Relaxed structures: CaPdPtGe2

In CaPdPtGe2, one Ge atom in 12 (5-fold site) was replaced by Si, As or In. All runs used one cell of 30 atoms, in which the atoms and the lattice relaxed.

CaPdPtGe2 (Cmme), relaxed in r2SCAN:
{"group": "Cmme", "cell": {"a": 6.093, "b": 6.123, "c": 10.075}, "sites": [["Ca", "4g", 0, 0.25, 0.7471], ["Ge", "4b", 0.25, 0, 0.5], ["Ge", "4g", 0, 0.25, 0.1282], ["Pd", "4a", 0.25, 0, 0], ["Pt", "4g", 0, 0.25, 0.3727]]}

CaPdPtGe2 (Cmme), relaxed in PBEsol:
{"group": "Cmme", "cell": {"a": 6.036, "b": 6.072, "c": 10.088}, "sites": [["Ca", "4g", 0, 0.25, 0.7479], ["Ge", "4b", 0.25, 0, 0.5], ["Ge", "4g", 0, 0.25, 0.1282], ["Pd", "4a", 0.25, 0, 0], ["Pt", "4g", 0, 0.25, 0.371]]}

Si substituting for Ge (5-fold site) in CaPdPtGe2 (Cmme), 1 in 12, relaxed in r2SCAN:
{"group": "Cmm2", "cell": {"a": 6.114, "b": 18.289, "c": 10.022}, "sites": [["Ca", "2a", 0, 0, 0.7497], ["Ca", "2b", 0, 0.5, 0.2517], ["Ca", "4e", 0, 0.167, 0.2532], ["Ca", "4e", 0, 0.3336, 0.7467], ["Ge", "2b", 0, 0.5, 0.8732], ["Ge", "4c", 0.25, 0.25, 0.5018], ["Ge", "4e", 0, 0.167, 0.873], ["Ge", "4e", 0, 0.3338, 0.1283], ["Ge", "8f", 0.2466, 0.0819, 0.4976], ["Pd", "4c", 0.25, 0.25, 0.0007], ["Pd", "8f", 0.2446, 0.0816, 0.0033], ["Pt", "2a", 0, 0, 0.3588], ["Pt", "2b", 0, 0.5, 0.6271], ["Pt", "4e", 0, 0.1654, 0.6276], ["Pt", "4e", 0, 0.3335, 0.3748], ["Si", "2a", 0, 0, 0.1237]]}

Si substituting for Ge (5-fold site) in CaPdPtGe2 (Cmme), 1 in 12, relaxed in PBEsol:
{"group": "Cmm2", "cell": {"a": 6.06, "b": 18.105, "c": 10.05}, "sites": [["Ca", "2a", 0, 0, 0.7503], ["Ca", "2b", 0, 0.5, 0.2508], ["Ca", "4e", 0, 0.1669, 0.2523], ["Ca", "4e", 0, 0.3335, 0.7476], ["Ge", "2b", 0, 0.5, 0.8728], ["Ge", "4c", 0.25, 0.25, 0.5018], ["Ge", "4e", 0, 0.1669, 0.8726], ["Ge", "4e", 0, 0.3338, 0.1288], ["Ge", "8f", 0.2467, 0.0819, 0.4976], ["Pd", "4c", 0.25, 0.25, 0.0008], ["Pd", "8f", 0.2453, 0.0818, 0.0032], ["Pt", "2a", 0, 0, 0.3577], ["Pt", "2b", 0, 0.5, 0.6288], ["Pt", "4e", 0, 0.1654, 0.6293], ["Pt", "4e", 0, 0.3335, 0.373], ["Si", "2a", 0, 0, 0.1239]]}

As substituting for Ge (5-fold site) in CaPdPtGe2 (Cmme), 1 in 12, relaxed in r2SCAN:
{"group": "Cmm2", "cell": {"a": 6.1, "b": 18.263, "c": 10.12}, "sites": [["As", "2a", 0, 0, 0.1399], ["Ca", "2a", 0, 0, 0.7431], ["Ca", "2b", 0, 0.5, 0.2534], ["Ca", "4e", 0, 0.1649, 0.2501], ["Ca", "4e", 0, 0.3338, 0.7505], ["Ge", "2b", 0, 0.5, 0.8686], ["Ge", "4c", 0.25, 0.25, 0.4965], ["Ge", "4e", 0, 0.1651, 0.8718], ["Ge", "4e", 0, 0.3342, 0.1254], ["Ge", "8f", 0.2468, 0.4145, 0.5018], ["Pd", "4c", 0.25, 0.25, 0.9989], ["Pd", "8f", 0.2494, 0.0818, 0.9996], ["Pt", "2a", 0, 0, 0.3855], ["Pt", "2b", 0, 0.5, 0.6261], ["Pt", "4e", 0, 0.1689, 0.6281], ["Pt", "4e", 0, 0.3329, 0.3678]]}

As substituting for Ge (5-fold site) in CaPdPtGe2 (Cmme), 1 in 12, relaxed in PBEsol:
{"group": "Cmm2", "cell": {"a": 6.054, "b": 18.119, "c": 10.111}, "sites": [["As", "2a", 0, 0, 0.1381], ["Ca", "2a", 0, 0, 0.7444], ["Ca", "2b", 0, 0.5, 0.2525], ["Ca", "4e", 0, 0.1652, 0.2496], ["Ca", "4e", 0, 0.3339, 0.7509], ["Ge", "2b", 0, 0.5, 0.8691], ["Ge", "4c", 0.25, 0.25, 0.4968], ["Ge", "4e", 0, 0.1653, 0.8721], ["Ge", "4e", 0, 0.3342, 0.1255], ["Ge", "8f", 0.2476, 0.4148, 0.5015], ["Pd", "4c", 0.25, 0.25, 0.999], ["Pd", "8f", 0.2488, 0.0817, 0], ["Pt", "2a", 0, 0, 0.3815], ["Pt", "2b", 0, 0.5, 0.6277], ["Pt", "4e", 0, 0.1687, 0.6297], ["Pt", "4e", 0, 0.333, 0.3668]]}

In substituting for Ge (5-fold site) in CaPdPtGe2 (Cmme), 1 in 12, relaxed in r2SCAN:
{"group": "Cmm2", "cell": {"a": 6.18, "b": 18.816, "c": 9.886}, "sites": [["Ca", "2a", 0, 0, 0.2534], ["Ca", "2b", 0, 0.5, 0.7498], ["Ca", "4e", 0, 0.1678, 0.7421], ["Ca", "4e", 0, 0.3329, 0.2572], ["Ge", "2a", 0, 0, 0.8861], ["Ge", "4c", 0.25, 0.25, 0.5003], ["Ge", "4e", 0, 0.1717, 0.133], ["Ge", "4e", 0, 0.3306, 0.8703], ["Ge", "8f", 0.2479, 0.0817, 0.5027], ["In", "2b", 0, 0.5, 0.1086], ["Pd", "4c", 0.25, 0.25, 0.0006], ["Pd", "8f", 0.2333, 0.0947, 0.992], ["Pt", "2a", 0, 0, 0.6333], ["Pt", "2b", 0, 0.5, 0.3797], ["Pt", "4e", 0, 0.1654, 0.3801], ["Pt", "4e", 0, 0.3341, 0.6215]]}

In substituting for Ge (5-fold site) in CaPdPtGe2 (Cmme), 1 in 12, relaxed in PBEsol:
{"group": "Cmm2", "cell": {"a": 6.076, "b": 18.767, "c": 9.918}, "sites": [["Ca", "2a", 0, 0, 0.7538], ["Ca", "2b", 0, 0.5, 0.2499], ["Ca", "4e", 0, 0.1664, 0.2565], ["Ca", "4e", 0, 0.332, 0.7418], ["Ge", "2b", 0, 0.5, 0.8918], ["Ge", "4c", 0.25, 0.25, 0.4986], ["Ge", "4e", 0, 0.1712, 0.8668], ["Ge", "4e", 0, 0.3272, 0.1347], ["Ge", "8f", 0.2469, 0.4196, 0.5039], ["In", "2a", 0, 0, 0.1071], ["Pd", "4c", 0.25, 0.25, 0.0005], ["Pd", "8f", 0.2355, 0.4036, 0.9918], ["Pt", "2a", 0, 0, 0.3762], ["Pt", "2b", 0, 0.5, 0.6409], ["Pt", "4e", 0, 0.1655, 0.6205], ["Pt", "4e", 0, 0.3359, 0.3793]]}
